Relaxed surfaces of Cr2C (Pnnm)

Miller indices refer to the conventional cell with roughly a = 4.9 Å, b = 4.4 Å, c = 2.8 Å. A slab's termination, or an adsorbate's site, needn't be the most stable one. Unless it was free, the lattice is the bulk crystal's, which may come from another functional.

A (011) slab (8 C and 16 Cr atoms), relaxed in RPBE:
24
Lattice="4.8474 0 0 0 5.1916 0 0 0 22.5501" pbc="T T F"
C 4.741 0.039 7.499
Cr 1.653 0.886 7.478
C 2.53 2.635 7.499
Cr 0.77 3.482 7.478
Cr 4.101 1.714 8.285
Cr 3.17 4.31 8.285
Cr 1.649 2.446 9.478
Cr 0.775 5.042 9.478
C 4.831 1.546 10.092
C 2.44 4.142 10.092
Cr 3.156 0.671 10.662
Cr 4.115 3.267 10.662
Cr 0.733 1.387 11.888
Cr 1.691 3.983 11.888
C 2.407 0.513 12.458
C 0.016 3.108 12.458
Cr 3.199 2.208 13.072
Cr 4.072 4.804 13.072
Cr 1.677 0.344 14.265
Cr 0.746 2.94 14.265
Cr 4.077 1.172 15.072
C 2.317 2.02 15.051
Cr 3.194 3.768 15.072
C 0.107 4.615 15.051

A (011) slab with H added as an adsorbate (16 C, 32 Cr and 1 H atoms), relaxed in RPBE with the first 24 atoms held:
49
Lattice="4.8474 5.1916 0 -4.8474 5.1916 0 0 0 22.5501" pbc="T T F"
C -2.317 2.635 6.249
Cr 0.77 3.482 6.228
C -0.107 5.231 6.249
C 4.741 5.231 6.249
Cr -3.194 6.078 6.228
Cr 1.653 6.078 6.228
C -2.317 7.826 6.249
Cr 0.77 8.674 6.228
Cr -0.746 1.714 7.035
Cr -1.677 4.31 7.035
Cr 3.17 4.31 7.035
Cr -0.746 6.906 7.035
Cr 1.649 2.446 8.228
Cr -4.072 5.042 8.228
Cr 0.775 5.042 8.228
Cr 1.649 7.637 8.228
C -0.016 1.546 8.842
C -2.407 4.142 8.842
C 2.44 4.142 8.842
C -0.016 6.738 8.842
Cr -0.733 3.267 9.412
Cr -1.691 5.863 9.412
Cr 3.156 5.863 9.412
Cr -0.733 8.458 9.412
Cr 0.723 1.386 10.635
Cr -3.166 3.989 10.63
Cr 1.691 3.983 10.634
Cr 0.735 6.586 10.634
C 0.014 3.111 11.202
C -2.442 5.712 11.198
C 2.401 5.701 11.212
C 0.026 8.292 11.234
Cr -1.653 2.206 11.81
Cr -0.772 4.806 11.799
Cr 4.069 4.795 11.817
Cr -1.659 7.408 11.811
Cr 0.748 2.965 13.009
Cr -3.164 5.537 12.999
Cr 1.681 5.537 13.025
Cr 0.701 8.131 13.088
Cr -0.769 1.2 13.814
Cr -1.661 3.792 13.793
C 0.093 4.63 13.786
Cr -0.814 6.357 13.843
C -2.573 7.208 13.787
C 2.337 7.229 13.77
C 0.099 9.878 13.75
Cr 3.223 3.726 13.87
H -0.193 7.796 14.646

A (011) slab with H added as an adsorbate (16 C, 32 Cr and 1 H atoms), relaxed in RPBE with the first 24 atoms held:
49
Lattice="4.8474 5.1916 0 -4.8474 5.1916 0 0 0 22.5501" pbc="T T F"
C -2.317 2.635 6.249
Cr 0.77 3.482 6.228
C -0.107 5.231 6.249
C 4.741 5.231 6.249
Cr -3.194 6.078 6.228
Cr 1.653 6.078 6.228
C -2.317 7.826 6.249
Cr 0.77 8.674 6.228
Cr -0.746 1.714 7.035
Cr -1.677 4.31 7.035
Cr 3.17 4.31 7.035
Cr -0.746 6.906 7.035
Cr 1.649 2.446 8.228
Cr -4.072 5.042 8.228
Cr 0.775 5.042 8.228
Cr 1.649 7.637 8.228
C -0.016 1.546 8.842
C -2.407 4.142 8.842
C 2.44 4.142 8.842
C -0.016 6.738 8.842
Cr -0.733 3.267 9.412
Cr -1.691 5.863 9.412
Cr 3.156 5.863 9.412
Cr -0.733 8.458 9.412
Cr 0.729 1.396 10.632
Cr -3.163 3.982 10.631
Cr 1.695 3.983 10.648
Cr 0.731 6.588 10.641
C 0.024 3.122 11.224
C -2.455 5.717 11.202
C 2.401 5.698 11.21
C 0.02 8.301 11.21
Cr -1.628 2.186 11.795
Cr -0.814 4.81 11.801
Cr 4.073 4.801 11.827
Cr -1.661 7.426 11.8
Cr 0.756 2.954 13.042
Cr 1.681 5.537 13.042
Cr -3.145 5.556 13.013
Cr 0.811 8.136 12.996
C 2.394 7.251 13.748
Cr -0.738 1.16 13.803
Cr 3.225 3.743 13.829
Cr -1.468 3.79 13.776
Cr -0.668 6.227 13.789
C -2.439 7.184 13.762
C 0.136 9.793 13.784
C 0.364 4.549 14.343
H 0.591 4.507 15.433
